Relaxed surfaces of MnTi7O16 (P2/m)

Miller indices refer to the conventional cell with roughly a = 9.1 Å, b = 5.9 Å, c = 4.6 Å, beta = 90.2°. A slab's termination, or an adsorbate's site, needn't be the most stable one. Unless it was free, the lattice is the bulk crystal's, which may come from another functional.

A (201) slab (6 Mn, 96 O and 42 Ti atoms), relaxed in r2SCAN with the first 48 atoms held:
144
Lattice="11.7711 0 0 0 12.9473 0 0 0 23.7925" pbc="T T F"
O 5.883 0.004 6.218
O 11.769 0.008 6.224
O 2.947 0.072 6.199
O 8.817 0.077 6.199
O 2.942 6.388 6.187
O 8.827 6.394 6.186
O 5.884 6.473 6.171
O 11.768 6.471 6.172
O 1.468 8.508 7.216
O 4.406 8.506 7.216
O 7.362 8.504 7.221
O 10.296 8.505 7.226
O 1.467 10.929 7.239
O 4.403 10.927 7.224
O 7.36 10.924 7.218
O 10.303 10.926 7.228
Ti 1.489 0.014 7.267
Ti 4.422 0.012 7.305
Ti 7.338 0.006 7.305
Ti 10.271 0.009 7.268
O 1.434 2.049 7.274
O 7.319 2.048 7.27
O 10.333 2.046 7.274
O 4.449 2.051 7.266
O 1.431 4.419 7.27
O 4.451 4.422 7.274
O 7.316 4.42 7.27
O 10.336 4.417 7.269
Ti 1.463 6.47 7.258
Ti 4.428 6.472 7.262
Ti 7.347 6.467 7.267
Ti 10.305 6.464 7.259
Ti 2.942 3.248 7.521
Mn 5.884 3.234 7.504
Ti 8.824 3.239 7.522
Mn 11.769 3.232 7.501
Ti 2.94 9.719 7.544
Ti 5.883 9.711 7.51
Ti 8.826 9.714 7.544
Ti 11.769 9.708 7.531
O 2.942 0.014 8.724
O 0.001 6.478 8.707
O 2.932 6.486 8.711
O 5.886 6.48 8.702
O 8.827 6.471 8.709
O 5.884 12.942 8.748
O 8.834 12.936 8.722
O 11.769 -0.001 8.769
O 2.946 3.201 9.347
O 5.884 3.227 9.295
O 8.821 3.201 9.347
O 11.768 3.231 9.291
O 5.882 9.72 9.333
O -0.001 9.713 9.369
O 2.933 9.742 9.364
O 8.832 9.751 9.363
Mn 5.886 0.001 10.636
Mn 11.768 0.011 10.574
Ti 8.806 0.115 10.639
O 1.414 1.293 10.619
O 4.467 1.289 10.64
O 7.305 1.285 10.642
O 10.346 1.291 10.622
Ti 4.425 3.145 10.606
Ti 1.461 3.179 10.598
Ti 7.343 3.325 10.604
Ti 10.306 3.304 10.597
O 1.466 5.133 10.622
O 4.42 5.141 10.628
O 7.357 5.147 10.625
O 10.295 5.145 10.618
Ti 2.957 6.366 10.626
Ti 5.872 6.499 10.646
Ti 11.767 6.476 10.632
Ti 8.826 6.6 10.633
O 1.468 7.796 10.641
O 4.404 7.785 10.636
O 7.352 7.8 10.632
O 10.309 7.802 10.639
Ti 10.292 9.806 10.65
O 1.419 11.668 10.632
O 4.453 11.672 10.641
O 7.311 11.68 10.642
O 10.355 11.664 10.632
Ti 2.932 12.836 10.64
Ti 1.473 9.636 10.65
Ti 4.466 9.669 10.693
Ti 7.298 9.797 10.694
O 2.942 3.193 11.882
O 5.885 3.234 11.892
O 8.826 3.207 11.881
O 11.767 3.241 11.882
O 2.945 9.746 11.906
O 5.882 9.722 11.881
O 8.822 9.748 11.907
O -0.001 9.715 11.958
O 11.769 0.008 12.427
O 2.942 0.012 12.585
O 11.77 6.446 12.557
O 2.933 6.476 12.56
O 5.889 6.47 12.56
O 8.829 6.462 12.558
O 5.883 12.939 12.555
O 8.831 12.937 12.584
Ti 2.945 3.224 13.72
Ti 5.885 3.24 13.734
Ti 8.824 3.222 13.718
Ti 11.77 3.254 13.722
Ti 2.955 9.703 13.74
Ti 8.812 9.698 13.741
Mn 11.769 9.723 13.75
O 1.455 2.011 13.988
O 4.414 2.024 14.044
O 7.359 2.021 14.034
O 10.31 2.009 13.98
O 1.481 4.429 14.036
O 4.407 4.438 14.018
O 7.359 4.436 14.027
O 10.29 4.428 14.042
Ti 1.464 6.495 14.005
Ti 4.41 6.496 14.011
Ti 7.358 6.492 14.012
Ti 10.309 6.491 14.008
O 1.421 8.533 14.011
O 4.392 8.512 14.038
O 7.376 8.51 14.038
O 10.347 8.531 14.007
Mn 5.884 9.714 13.985
O 1.42 10.922 13.966
O 10.349 10.919 13.97
Ti 4.437 12.919 13.982
Ti 7.331 12.915 13.982
O 4.385 10.916 14.066
O 7.382 10.913 14.067
Ti 1.545 12.93 14.062
Ti 10.223 12.927 14.061
O 11.77 0.013 15.034
O -0.001 6.458 15.093
O 2.932 6.502 15.09
O 5.883 6.473 15.09
O 8.838 6.507 15.089
O 2.955 12.924 15.134
O 5.885 12.944 15.081
O 8.813 12.927 15.133
